Relaxed structures from a DFT study of V on Si's site at the C core of the basal 30° Shockley partial in SiC (P63mc)

They can include metastable forms and reference structures, such as a clean host or a free molecule. Learned potentials proposed many of the starting structures, and made any amorphous part.

The defect in the dipole's cell (C448Si447V, charge -2, net moment 1 μB), relaxed in r2SCAN:
896
Lattice="19.1785 -20.1684 -0.681 18.2296 20.1684 0.7312 0 0 12.3107" pbc="T T T"
Si 20.817 -2.199 0.13
C 15.388 -0.334 0.07
V 11.742 0.297 0.101
C 17.265 -17.957 0.194
Si 20.835 -17.334 0.198
C 20.899 -5.354 0.241
Si 19.104 -4.728 0.228
C 19.055 -2.835 0.155
C 24.434 -2.8 0.184
Si 15.475 -2.219 0.185
Si 26.208 -2.137 0.196
C 15.549 -15.436 0.287
C 20.883 -15.441 0.252
Si 19.112 -14.81 0.262
C 19.139 -12.914 0.292
C 24.495 -12.92 0.317
Si 15.583 -12.288 0.325
Si 20.924 -12.29 0.293
C 15.592 -10.405 0.324
C 20.931 -10.398 0.303
Si 17.368 -9.771 0.302
Si 22.714 -9.762 0.324
C 17.362 -7.88 0.284
C 22.707 -7.86 0.318
Si 15.58 -7.258 0.299
Si 20.918 -7.243 0.284
C 15.561 -5.378 0.27
Si 13.775 -4.746 0.309
Si 24.474 -4.696 0.278
C 13.732 -2.864 0.269
C 13.804 -12.905 0.365
C 10.257 -10.392 0.428
C 26.286 -10.399 0.386
Si 12.036 -9.77 0.376
C 12.034 -7.893 0.357
Si 10.256 -7.271 0.416
Si 26.285 -7.212 0.393
C 10.254 -5.405 0.425
C 26.282 -5.299 0.359
Si 28.07 -9.769 0.451
C 28.066 -7.854 0.477
Si 8.482 -4.776 0.511
Si 29.895 -4.699 0.544
Si 10.249 -2.303 0.454
C 31.673 -5.35 0.598
C 8.479 -2.913 0.572
C 29.939 -2.801 0.604
C 10.215 -0.512 0.591
C 3.223 -2.841 0.671
Si 5.011 -2.215 0.657
Si 31.753 -2.192 0.691
C 5.084 -0.321 0.751
C 31.877 -0.297 0.838
Si 3.334 0.312 0.778
Si 8.632 0.268 0.763
Si 35.419 0.321 0.841
Si 30.141 0.344 0.911
C 3.422 2.205 0.877
Si 7.038 2.801 0.948
C 8.813 2.152 1.008
C 30.2 2.242 1.026
Si 33.737 2.845 0.963
C 7.075 4.701 1.001
Si 5.297 5.343 0.969
Si 7.108 7.862 1.042
Si 28.479 2.972 1.142
Si 10.691 5.29 1.118
Si 32.015 5.375 1.07
C 10.687 7.215 1.123
C 28.489 4.827 1.164
Si 26.708 5.422 1.241
C 26.707 7.298 1.233
Si 12.47 7.849 1.203
Si 28.487 7.907 1.173
C 12.463 9.755 1.215
Si 24.927 10.404 1.229
C 24.93 12.283 1.226
Si 12.472 12.922 1.248
C 24.999 2.253 1.314
Si 12.502 2.76 1.319
C 12.495 4.685 1.254
C 23.182 4.753 1.321
Si 16.071 5.343 1.32
Si 21.402 5.373 1.34
C 16.052 7.245 1.28
C 21.384 7.265 1.308
Si 17.825 7.874 1.302
Si 23.153 7.899 1.284
C 17.818 9.765 1.292
C 23.15 9.777 1.267
Si 14.247 10.388 1.261
Si 19.596 10.4 1.293
C 14.253 12.291 1.282
C 19.603 12.293 1.302
Si 17.828 12.915 1.31
Si 23.162 12.915 1.273
C 17.852 14.805 1.342
C 23.177 14.796 1.305
Si 16.082 15.438 1.341
Si 21.416 15.436 1.342
Si 25.074 0.353 1.436
C 14.335 2.177 1.408
C 19.708 2.215 1.423
Si 17.913 2.832 1.419
Si 23.223 2.865 1.37
C 17.865 4.725 1.353
C 16.13 17.334 1.403
Si 17.923 17.964 1.421
C 23.346 -0.297 1.524
Si 19.804 0.319 1.528
C 17.997 19.859 1.5
C 18.062 -0.323 1.565
Si 14.448 0.271 1.599
C 19.926 -17.958 1.723
Si 18.165 -17.329 1.741
C 16.395 -2.85 1.725
C 21.734 -2.823 1.692
Si 18.146 -2.211 1.68
Si 23.501 -2.181 1.687
C 18.212 -15.44 1.795
Si 16.444 -14.806 1.825
Si 21.788 -14.813 1.801
C 21.814 -12.913 1.831
Si 18.25 -12.29 1.835
C 18.26 -10.403 1.84
Si 20.038 -9.768 1.839
C 14.701 -7.891 1.848
C 20.032 -7.873 1.824
Si 18.247 -7.253 1.816
C 18.228 -5.367 1.778
C 23.584 -5.334 1.819
Si 16.439 -4.74 1.79
Si 21.783 -4.718 1.774
C 27.207 -2.721 1.816
Si 12.847 -2.256 1.837
C 12.751 -0.418 1.786
C 16.469 -12.914 1.855
Si 12.923 -12.275 1.914
Si 23.604 -12.293 1.853
C 12.928 -10.401 1.907
C 23.608 -10.394 1.87
Si 14.704 -9.774 1.868
Si 25.393 -9.76 1.915
C 25.388 -7.846 1.921
Si 12.92 -7.272 1.885
Si 23.598 -7.23 1.861
C 12.91 -5.402 1.871
Si 27.191 -4.654 1.904
Si 9.365 -9.771 1.975
C 9.364 -7.899 1.962
Si 7.591 -7.272 2.027
Si 28.965 -7.224 2.034
Si 11.13 -4.783 1.963
C 11.104 -2.915 1.999
C 7.596 -5.404 2.056
C 28.976 -5.317 2.052
Si 5.84 -4.745 2.115
Si 7.651 -2.243 2.144
Si 29.051 -2.16 2.145
Si 32.581 -4.723 2.161
C 5.864 -2.857 2.18
C 32.63 -2.825 2.229
Si 2.352 -2.206 2.221
Si 34.43 -2.201 2.269
C 7.719 -0.351 2.284
C 2.419 -0.312 2.297
Si 0.667 0.319 2.319
Si 5.981 0.296 2.318
Si 27.635 0.55 2.348
C 34.516 -0.306 2.368
Si 32.76 0.329 2.404
Si 4.335 2.825 2.438
C 29.273 -0.293 2.456
C 6.103 2.188 2.456
C 32.842 2.219 2.497
C 4.384 4.72 2.492
Si 9.773 2.721 2.619
Si 31.09 2.861 2.567
C 9.787 4.649 2.629
C 31.123 4.749 2.615
Si 7.998 5.308 2.562
C 8.005 7.226 2.586
C 27.619 2.369 2.705
Si 29.368 5.419 2.695
C 29.375 7.294 2.704
Si 9.792 7.846 2.652
C 9.786 9.757 2.68
Si 11.568 10.391 2.744
Si 25.851 2.918 2.824
C 25.827 4.791 2.798
Si 13.389 5.322 2.789
Si 24.053 5.398 2.844
C 13.375 7.232 2.757
C 18.721 7.255 2.847
C 24.042 7.282 2.821
Si 15.151 7.862 2.807
Si 20.492 7.885 2.845
Si 25.817 7.906 2.778
C 15.144 9.759 2.805
C 20.486 9.771 2.83
C 25.815 9.777 2.761
Si 16.924 10.393 2.828
Si 22.263 10.405 2.811
C 11.569 12.302 2.772
C 16.932 12.291 2.844
C 22.269 12.292 2.814
Si 15.153 12.914 2.831
Si 20.497 12.917 2.842
C 11.598 2.119 2.876
C 22.359 2.23 2.927
Si 15.229 2.812 2.934
Si 20.576 2.847 2.948
C 15.19 4.71 2.859
C 20.528 4.736 2.89
Si 18.743 5.359 2.884
C 15.177 14.808 2.864
C 20.517 14.803 2.874
Si 18.751 15.437 2.891
C 18.794 17.331 2.949
C 26.056 -0.247 2.99
Si 22.447 0.335 3.043
C 17.041 2.204 2.968
C 15.434 -0.341 3.133
C 20.706 -0.312 3.087
Si 17.159 0.306 3.086
C 19.056 -2.836 3.233
Si 20.816 -2.199 3.209
C 17.265 -17.957 3.271
Si 20.83 -17.332 3.276
C 20.881 -15.44 3.33
Si 19.11 -14.809 3.34
C 15.575 -5.389 3.347
C 20.899 -5.355 3.32
Si 19.105 -4.729 3.305
C 24.45 -2.787 3.26
Si 15.499 -2.228 3.26
Si 26.236 -2.117 3.28
Si 11.797 0.213 3.268
C 15.549 -15.435 3.364
C 13.805 -12.906 3.442
C 19.138 -12.913 3.37
C 24.497 -12.921 3.394
Si 15.584 -12.289 3.402
Si 20.923 -12.29 3.371
C 15.594 -10.409 3.401
C 20.931 -10.398 3.381
Si 17.37 -9.774 3.38
Si 22.713 -9.763 3.403
C 12.035 -7.902 3.435
C 17.367 -7.885 3.361
C 22.706 -7.862 3.396
Si 15.587 -7.266 3.376
Si 20.919 -7.244 3.362
C 26.284 -5.298 3.435
Si 13.792 -4.773 3.391
Si 24.48 -4.69 3.355
C 13.769 -2.901 3.351
C 10.256 -10.393 3.507
C 26.287 -10.402 3.463
Si 12.037 -9.777 3.453
Si 28.07 -9.769 3.528
Si 10.252 -7.293 3.492
Si 26.285 -7.212 3.469
C 10.247 -5.436 3.503
C 28.067 -7.854 3.554
Si 8.481 -4.788 3.592
Si 29.894 -4.7 3.627
Si 10.241 -2.329 3.602
C 31.672 -5.35 3.676
C 8.474 -2.918 3.66
C 3.213 -2.844 3.747
C 29.935 -2.803 3.695
Si 4.995 -2.216 3.735
Si 31.748 -2.188 3.776
C 5.048 -0.323 3.825
C 31.858 -0.294 3.935
Si 3.312 0.314 3.852
Si 8.582 0.252 3.879
Si 35.419 0.321 3.917
Si 30.101 0.352 4.007
C 3.415 2.206 3.956
Si 7.032 2.798 4.031
Si 33.737 2.846 4.04
Si 5.298 5.342 4.046
C 8.806 2.136 4.094
C 30.203 2.24 4.11
C 7.077 4.697 4.08
Si 32.016 5.374 4.148
Si 7.111 7.858 4.12
C 10.217 -0.519 4.158
Si 28.473 2.928 4.229
C 28.484 4.802 4.245
Si 10.697 5.289 4.195
C 10.69 7.212 4.2
C 12.502 4.683 4.319
Si 26.71 5.416 4.319
C 26.708 7.293 4.31
Si 12.472 7.849 4.279
Si 28.486 7.907 4.251
C 12.464 9.755 4.292
C 23.149 9.776 4.345
Si 14.248 10.388 4.338
Si 24.927 10.402 4.308
C 24.929 12.28 4.305
Si 12.472 12.922 4.326
C 24.999 2.262 4.389
Si 12.53 2.777 4.404
Si 23.223 2.866 4.445
C 17.866 4.725 4.43
C 23.182 4.754 4.398
Si 16.073 5.343 4.396
Si 21.402 5.373 4.417
C 16.052 7.244 4.356
C 21.383 7.265 4.386
Si 17.826 7.874 4.379
Si 23.152 7.898 4.362
C 17.818 9.765 4.369
Si 19.596 10.399 4.371
C 14.253 12.291 4.36
C 19.603 12.293 4.38
Si 17.828 12.915 4.388
Si 23.16 12.913 4.35
C 17.852 14.805 4.42
C 23.173 14.792 4.382
Si 16.082 15.438 4.418
Si 21.412 15.434 4.419
Si 25.113 0.37 4.497
C 14.36 2.185 4.482
C 19.71 2.216 4.502
Si 17.915 2.833 4.497
C 16.13 17.333 4.479
Si 17.921 17.964 4.498
C 18.065 -0.322 4.649
C 23.366 -0.288 4.585
Si 14.539 0.285 4.649
Si 19.806 0.319 4.61
C 17.996 19.86 4.576
C 12.853 -0.377 4.75
C 19.923 -17.958 4.802
Si 18.162 -17.329 4.82
C 16.403 -2.851 4.807
C 21.737 -2.82 4.768
Si 18.152 -2.21 4.76
Si 23.506 -2.174 4.76
C 18.21 -15.439 4.874
Si 16.443 -14.806 4.904
Si 21.788 -14.812 4.879
C 16.468 -12.914 4.934
C 21.814 -12.913 4.908
Si 18.25 -12.29 4.914
Si 23.606 -12.295 4.931
C 18.26 -10.404 4.919
C 23.609 -10.395 4.948
Si 14.708 -9.78 4.946
Si 20.038 -9.768 4.917
C 14.709 -7.901 4.925
C 20.033 -7.873 4.903
Si 18.249 -7.254 4.894
Si 23.598 -7.23 4.937
C 12.932 -5.434 4.948
C 18.231 -5.368 4.857
C 23.585 -5.334 4.893
Si 16.443 -4.741 4.869
Si 21.785 -4.716 4.851
C 27.198 -2.731 4.897
Si 12.882 -2.269 4.882
Si 12.923 -12.276 4.992
C 12.929 -10.402 4.986
Si 25.394 -9.76 4.992
C 9.362 -7.902 5.045
C 25.389 -7.846 4.998
Si 12.93 -7.292 4.964
Si 11.157 -4.843 5.023
Si 27.189 -4.658 4.982
C 11.173 -3.018 5.028
Si 9.364 -9.774 5.056
Si 7.59 -7.274 5.107
Si 28.965 -7.226 5.112
C 7.592 -5.405 5.135
C 28.973 -5.321 5.13
Si 5.833 -4.75 5.192
Si 32.583 -4.724 5.238
Si 7.612 -2.244 5.22
Si 29.022 -2.148 5.224
C 5.843 -2.867 5.255
C 32.636 -2.828 5.305
Si 2.347 -2.207 5.301
Si 34.433 -2.201 5.346
C 7.617 -0.357 5.342
C 2.41 -0.312 5.378
C 34.524 -0.306 5.443
Si 0.661 0.319 5.399
Si 5.928 0.299 5.392
C 29.161 -0.262 5.517
Si 32.773 0.33 5.473
C 6.093 2.188 5.534
Si 4.33 2.829 5.516
C 32.846 2.22 5.575
Si 31.095 2.863 5.641
C 4.383 4.722 5.569
Si 8.004 5.304 5.64
Si 9.798 2.722 5.692
C 9.796 4.649 5.703
C 31.124 4.75 5.692
C 8.007 7.222 5.664
Si 9.793 7.846 5.73
C 27.59 2.373 5.779
Si 29.37 5.421 5.764
C 13.375 7.231 5.832
C 29.376 7.295 5.779
C 9.786 9.757 5.756
C 25.814 9.776 5.839
Si 11.569 10.391 5.822
C 11.569 12.302 5.85
C 10.252 -0.525 5.914
C 11.642 2.15 5.941
Si 25.836 2.929 5.899
C 15.192 4.713 5.937
C 25.821 4.797 5.877
Si 13.391 5.322 5.867
Si 24.049 5.401 5.922
C 18.721 7.255 5.925
C 24.04 7.284 5.899
Si 15.152 7.862 5.884
Si 20.492 7.884 5.923
Si 25.816 7.905 5.855
C 15.144 9.759 5.883
C 20.486 9.771 5.908
Si 16.925 10.393 5.906
Si 22.263 10.405 5.889
C 16.932 12.291 5.921
C 22.268 12.292 5.893
Si 15.153 12.914 5.909
Si 20.497 12.917 5.92
C 15.179 14.807 5.941
C 25.949 -0.284 6.046
C 17.044 2.206 6.047
C 22.363 2.23 6.005
Si 15.237 2.817 6.016
Si 20.578 2.847 6.026
C 20.529 4.736 5.968
Si 18.743 5.359 5.963
C 20.516 14.802 5.953
Si 18.75 15.437 5.969
C 18.791 17.331 6.028
Si 22.46 0.336 6.113
Si 27.589 0.554 6.142
C 15.429 -0.335 6.219
C 20.716 -0.311 6.164
Si 11.885 0.251 6.192
Si 17.161 0.308 6.173
C 19.06 -2.835 6.313
C 24.434 -2.799 6.34
Si 15.503 -2.223 6.339
Si 20.82 -2.199 6.287
C 17.264 -17.957 6.35
Si 20.829 -17.331 6.354
C 15.549 -15.435 6.443
C 20.881 -15.44 6.407
Si 19.11 -14.808 6.417
C 19.138 -12.913 6.448
Si 20.924 -12.29 6.449
C 17.366 -7.883 6.44
Si 20.919 -7.244 6.44
C 15.573 -5.384 6.425
C 20.901 -5.354 6.397
Si 19.107 -4.729 6.384
Si 24.474 -4.696 6.433
C 13.766 -2.878 6.423
Si 26.208 -2.137 6.352
C 13.804 -12.906 6.521
C 24.5 -12.926 6.471
Si 15.583 -12.289 6.482
C 15.594 -10.409 6.482
C 20.931 -10.398 6.459
C 26.287 -10.402 6.54
Si 12.036 -9.777 6.533
Si 17.369 -9.773 6.459
Si 22.714 -9.763 6.48
C 12.034 -7.903 6.514
C 22.707 -7.861 6.473
Si 15.585 -7.264 6.454
Si 26.285 -7.212 6.548
C 26.281 -5.298 6.514
Si 13.79 -4.763 6.466
Si 10.269 -2.323 6.512
C 10.256 -10.395 6.586
Si 28.07 -9.769 6.606
C 28.066 -7.854 6.632
Si 10.252 -7.29 6.574
C 10.251 -5.431 6.577
Si 8.486 -4.777 6.663
Si 29.895 -4.699 6.699
C 8.491 -2.903 6.711
C 31.673 -5.35 6.753
C 3.211 -2.845 6.826
C 29.939 -2.801 6.76
Si 4.992 -2.216 6.815
Si 31.753 -2.192 6.847
Si 8.687 0.218 6.826
C 5.033 -0.324 6.907
Si 3.305 0.315 6.935
C 31.878 -0.297 6.994
Si 35.417 0.321 6.998
C 3.412 2.207 7.034
Si 30.141 0.344 7.067
Si 7.053 2.776 7.102
Si 33.737 2.845 7.119
Si 5.304 5.335 7.123
C 8.846 2.109 7.155
C 30.2 2.242 7.182
C 7.088 4.684 7.155
Si 32.015 5.374 7.226
Si 7.112 7.858 7.197
Si 28.479 2.972 7.298
C 28.489 4.826 7.319
Si 10.698 5.293 7.275
C 10.69 7.215 7.277
Si 28.486 7.905 7.33
C 12.503 4.694 7.398
Si 26.708 5.421 7.396
C 16.052 7.246 7.434
C 26.707 7.296 7.388
Si 12.472 7.852 7.356
Si 23.152 7.898 7.44
C 12.464 9.756 7.369
C 17.818 9.766 7.447
C 23.149 9.777 7.423
Si 14.248 10.389 7.416
Si 19.596 10.399 7.449
Si 24.927 10.402 7.386
C 14.253 12.292 7.438
C 24.929 12.281 7.384
Si 12.472 12.922 7.403
Si 23.16 12.912 7.43
C 24.999 2.253 7.47
Si 12.533 2.791 7.488
Si 23.223 2.865 7.526
C 17.866 4.726 7.509
C 23.182 4.753 7.477
Si 16.073 5.346 7.476
Si 21.402 5.373 7.496
C 21.383 7.265 7.464
Si 17.826 7.874 7.457
C 19.603 12.293 7.458
Si 17.828 12.915 7.466
C 17.852 14.805 7.499
C 23.172 14.791 7.462
Si 16.081 15.438 7.497
Si 21.411 15.433 7.498
Si 25.074 0.353 7.592
C 14.356 2.191 7.559
C 19.71 2.216 7.58
Si 17.916 2.834 7.576
C 16.129 17.334 7.559
Si 17.921 17.964 7.578
C 18.067 -0.321 7.726
C 23.346 -0.297 7.681
Si 14.486 0.291 7.722
Si 19.809 0.32 7.688
C 17.994 19.859 7.659
C 21.734 -2.822 7.85
Si 18.15 -2.209 7.84
Si 23.502 -2.181 7.844
C 12.749 -0.353 7.779
C 19.925 -17.958 7.88
Si 18.164 -17.329 7.898
C 18.229 -5.366 7.935
Si 16.441 -4.738 7.948
Si 21.783 -4.717 7.93
C 16.399 -2.848 7.887
Si 12.847 -2.236 7.946
C 18.211 -15.439 7.951
Si 16.444 -14.805 7.981
Si 21.79 -14.814 7.955
C 16.469 -12.914 8.012
C 21.815 -12.914 7.985
Si 18.25 -12.29 7.992
Si 23.606 -12.295 8.007
C 18.26 -10.403 7.997
C 23.609 -10.395 8.025
Si 14.704 -9.774 8.024
Si 20.038 -9.768 7.995
C 14.701 -7.891 8.002
C 20.032 -7.872 7.98
Si 12.921 -7.272 8.039
Si 18.248 -7.252 7.972
Si 23.598 -7.23 8.017
C 12.913 -5.404 8.021
C 23.584 -5.334 7.975
C 27.207 -2.721 7.972
Si 12.923 -12.275 8.071
C 12.928 -10.401 8.065
Si 9.365 -9.77 8.134
Si 25.393 -9.76 8.069
C 9.363 -7.898 8.124
C 25.388 -7.846 8.075
Si 11.138 -4.777 8.087
Si 27.191 -4.654 8.059
C 11.12 -2.909 8.068
Si 7.592 -7.268 8.183
Si 28.966 -7.225 8.189
C 7.598 -5.398 8.208
C 28.976 -5.317 8.207
Si 5.84 -4.744 8.267
Si 32.581 -4.723 8.316
C 5.862 -2.859 8.325
Si 7.648 -2.234 8.287
Si 29.051 -2.16 8.3
C 32.63 -2.825 8.385
Si 2.35 -2.207 8.38
Si 34.43 -2.201 8.425
C 7.701 -0.353 8.363
Si 5.978 0.292 8.438
C 2.415 -0.312 8.462
C 34.516 -0.306 8.525
Si 0.666 0.319 8.48
Si 27.635 0.55 8.503
C 29.273 -0.293 8.611
Si 32.76 0.329 8.56
C 6.105 2.184 8.604
Si 4.339 2.824 8.589
C 4.386 4.719 8.645
C 32.842 2.219 8.653
Si 31.09 2.861 8.723
Si 8.004 5.304 8.717
C 8.006 7.224 8.741
Si 9.799 2.712 8.769
C 9.792 4.65 8.778
C 31.123 4.749 8.771
Si 9.792 7.848 8.807
C 9.786 9.758 8.834
C 27.619 2.369 8.861
Si 13.392 5.335 8.944
Si 29.368 5.419 8.851
C 13.376 7.24 8.909
C 29.375 7.294 8.861
Si 25.817 7.906 8.934
C 25.815 9.777 8.917
Si 11.569 10.391 8.9
C 11.569 12.302 8.927
C 11.637 2.166 9.013
Si 25.851 2.919 8.98
C 15.19 4.716 9.015
C 20.527 4.736 9.046
C 25.826 4.791 8.954
Si 18.742 5.359 9.042
Si 24.053 5.398 9
C 18.72 7.255 9.003
C 24.042 7.282 8.977
Si 15.153 7.865 8.962
Si 20.492 7.885 9.001
C 15.145 9.761 8.961
C 20.486 9.771 8.986
Si 16.925 10.394 8.984
Si 22.262 10.405 8.967
C 16.932 12.292 8.999
C 22.268 12.292 8.972
Si 15.153 12.914 8.987
Si 20.497 12.917 8.999
C 15.178 14.808 9.02
C 20.517 14.802 9.032
Si 18.751 15.437 9.048
C 26.056 -0.247 9.145
C 17.04 2.207 9.125
C 22.358 2.23 9.084
Si 15.232 2.818 9.097
Si 20.575 2.847 9.105
C 18.793 17.331 9.107
C 20.704 -0.311 9.246
Si 17.146 0.309 9.242
Si 22.446 0.335 9.2
C 15.41 -0.33 9.28
Si 11.806 0.26 9.299
C 17.265 -17.957 9.427
Si 20.835 -17.334 9.431
C 19.054 -2.835 9.393
C 24.451 -2.787 9.416
Si 15.483 -2.217 9.413
Si 20.814 -2.199 9.367
Si 26.236 -2.117 9.436
C 15.55 -15.435 9.52
C 20.883 -15.441 9.484
Si 19.112 -14.81 9.495
C 19.139 -12.914 9.525
C 24.496 -12.922 9.549
Si 20.924 -12.29 9.526
C 20.931 -10.398 9.537
Si 17.368 -9.771 9.536
C 17.363 -7.881 9.517
Si 15.581 -7.258 9.532
Si 20.918 -7.244 9.518
C 15.565 -5.378 9.502
C 20.898 -5.354 9.476
Si 13.78 -4.749 9.539
Si 19.104 -4.728 9.463
Si 24.48 -4.69 9.51
C 13.741 -2.868 9.489
C 10.216 -0.473 9.465
C 13.805 -12.905 9.599
Si 15.584 -12.287 9.559
C 15.592 -10.405 9.558
C 26.286 -10.399 9.617
Si 12.036 -9.77 9.61
Si 22.714 -9.763 9.557
C 12.034 -7.893 9.591
C 22.706 -7.862 9.551
Si 10.255 -7.27 9.647
Si 26.285 -7.212 9.624
C 10.254 -5.405 9.648
C 26.284 -5.298 9.59
Si 10.242 -2.248 9.63
C 10.257 -10.39 9.663
Si 28.07 -9.768 9.683
C 28.067 -7.853 9.709
Si 8.486 -4.765 9.741
C 31.672 -5.35 9.831
Si 29.894 -4.7 9.782
C 8.484 -2.901 9.795
C 29.935 -2.803 9.85
C 3.222 -2.842 9.903
Si 5.011 -2.215 9.888
Si 31.747 -2.188 9.932
Si 8.671 0.248 9.936
C 5.08 -0.323 9.977
Si 3.333 0.312 10.009
C 31.858 -0.294 10.091
Si 35.421 0.321 10.075
C 3.422 2.204 10.109
Si 30.101 0.352 10.162
C 8.818 2.142 10.232
Si 7.046 2.792 10.176
Si 33.737 2.846 10.196
C 7.078 4.697 10.231
Si 5.3 5.34 10.199
C 30.203 2.24 10.266
Si 32.016 5.375 10.304
Si 7.109 7.861 10.273
Si 28.473 2.928 10.385
C 28.485 4.802 10.401
Si 10.693 5.298 10.351
C 10.687 7.22 10.354
Si 12.471 7.85 10.435
Si 28.486 7.909 10.407
C 12.464 9.756 10.448
C 24.999 2.262 10.544
C 12.502 4.712 10.469
Si 26.711 5.417 10.474
C 16.05 7.245 10.513
C 21.384 7.266 10.541
C 26.709 7.295 10.466
Si 17.825 7.874 10.535
Si 23.153 7.899 10.517
C 17.818 9.765 10.525
C 23.15 9.777 10.501
Si 14.248 10.388 10.494
Si 19.596 10.399 10.527
Si 24.927 10.405 10.463
C 14.253 12.292 10.515
C 19.603 12.293 10.536
C 24.93 12.283 10.46
Si 12.472 12.922 10.481
Si 17.828 12.915 10.544
Si 23.162 12.915 10.506
C 23.177 14.795 10.538
C 14.348 2.196 10.638
Si 12.519 2.811 10.553
Si 23.223 2.866 10.601
C 17.863 4.725 10.588
C 23.182 4.754 10.553
Si 16.069 5.344 10.556
Si 21.402 5.373 10.573
C 17.852 14.805 10.577
Si 16.082 15.438 10.574
Si 21.416 15.436 10.574
C 16.131 17.333 10.636
C 23.366 -0.289 10.741
Si 25.113 0.37 10.652
C 19.705 2.215 10.659
Si 17.91 2.832 10.656
Si 17.923 17.964 10.655
C 17.997 19.859 10.736
C 12.794 -0.365 10.82
C 18.046 -0.321 10.806
Si 14.485 0.29 10.804
Si 19.795 0.319 10.766
C 21.737 -2.82 10.923
Si 18.139 -2.209 10.917
Si 23.506 -2.174 10.916
C 19.928 -17.959 10.957
Si 18.166 -17.33 10.975
C 18.212 -15.44 11.029
Si 21.79 -14.814 11.033
Si 18.245 -7.251 11.05
C 18.224 -5.365 11.013
C 23.584 -5.334 11.049
Si 16.434 -4.735 11.025
Si 21.784 -4.716 11.006
C 16.385 -2.844 10.963
Si 12.835 -2.219 11.032
Si 16.444 -14.806 11.059
C 16.469 -12.914 11.089
C 21.815 -12.914 11.063
Si 12.923 -12.273 11.147
Si 18.25 -12.29 11.069
Si 23.605 -12.293 11.085
C 12.928 -10.398 11.141
C 18.259 -10.402 11.074
C 23.609 -10.394 11.103
Si 14.703 -9.771 11.101
Si 20.038 -9.767 11.072
Si 25.394 -9.759 11.147
C 14.7 -7.888 11.08
C 20.03 -7.872 11.058
Si 12.92 -7.266 11.117
Si 23.598 -7.23 11.093
C 12.911 -5.397 11.099
Si 27.189 -4.658 11.137
C 27.198 -2.731 11.053
Si 9.367 -9.765 11.21
C 9.367 -7.889 11.198
C 25.389 -7.845 11.153
Si 11.134 -4.767 11.173
C 11.109 -2.909 11.176
Si 7.593 -7.267 11.259
Si 28.965 -7.226 11.267
C 7.599 -5.399 11.285
C 28.973 -5.321 11.286
Si 5.843 -4.742 11.345
Si 32.583 -4.724 11.393
C 5.867 -2.856 11.408
Si 7.653 -2.232 11.369
Si 29.022 -2.148 11.379
C 32.636 -2.828 11.46
Si 2.357 -2.206 11.456
Si 34.433 -2.201 11.501
C 2.429 -0.312 11.535
C 7.724 -0.345 11.481
Si 5.996 0.296 11.532
C 34.524 -0.307 11.599
Si 0.673 0.318 11.555
Si 32.772 0.33 11.629
C 29.161 -0.263 11.672
C 6.107 2.189 11.684
C 32.845 2.22 11.73
Si 4.341 2.825 11.668
C 4.386 4.72 11.724
Si 9.769 2.748 11.832
Si 31.095 2.863 11.797
C 31.124 4.751 11.848
Si 7.993 5.319 11.793
C 7.999 7.234 11.819
C 27.59 2.373 11.934
C 9.771 4.676 11.856
Si 29.37 5.422 11.919
C 29.376 7.296 11.934
Si 9.79 7.848 11.886
C 9.785 9.759 11.912
C 25.821 4.798 12.033
Si 13.384 5.322 12.028
C 13.373 7.232 11.992
Si 15.15 7.862 12.041
Si 25.817 7.908 12.01
C 15.143 9.759 12.038
C 25.817 9.78 11.993
Si 11.568 10.391 11.978
Si 22.263 10.406 12.045
C 11.569 12.301 12.005
C 22.269 12.293 12.048
C 11.584 2.273 12.059
Si 25.836 2.929 12.054
C 15.186 4.711 12.097
C 20.528 4.736 12.123
Si 18.742 5.359 12.118
Si 24.05 5.402 12.077
C 18.721 7.255 12.08
C 24.042 7.285 12.054
Si 20.492 7.885 12.078
C 20.486 9.771 12.063
Si 16.924 10.393 12.062
C 16.932 12.291 12.077
Si 15.153 12.914 12.065
Si 20.498 12.918 12.075
C 15.179 14.807 12.097
C 20.519 14.804 12.108
Si 18.753 15.438 12.125
C 25.949 -0.284 12.201
C 17.034 2.205 12.205
C 22.361 2.23 12.16
Si 15.222 2.812 12.175
Si 20.577 2.846 12.181
C 18.797 17.332 12.184
C 20.711 -0.312 12.317
Si 17.132 0.307 12.33
Si 22.457 0.335 12.267
Si 27.589 0.554 12.297
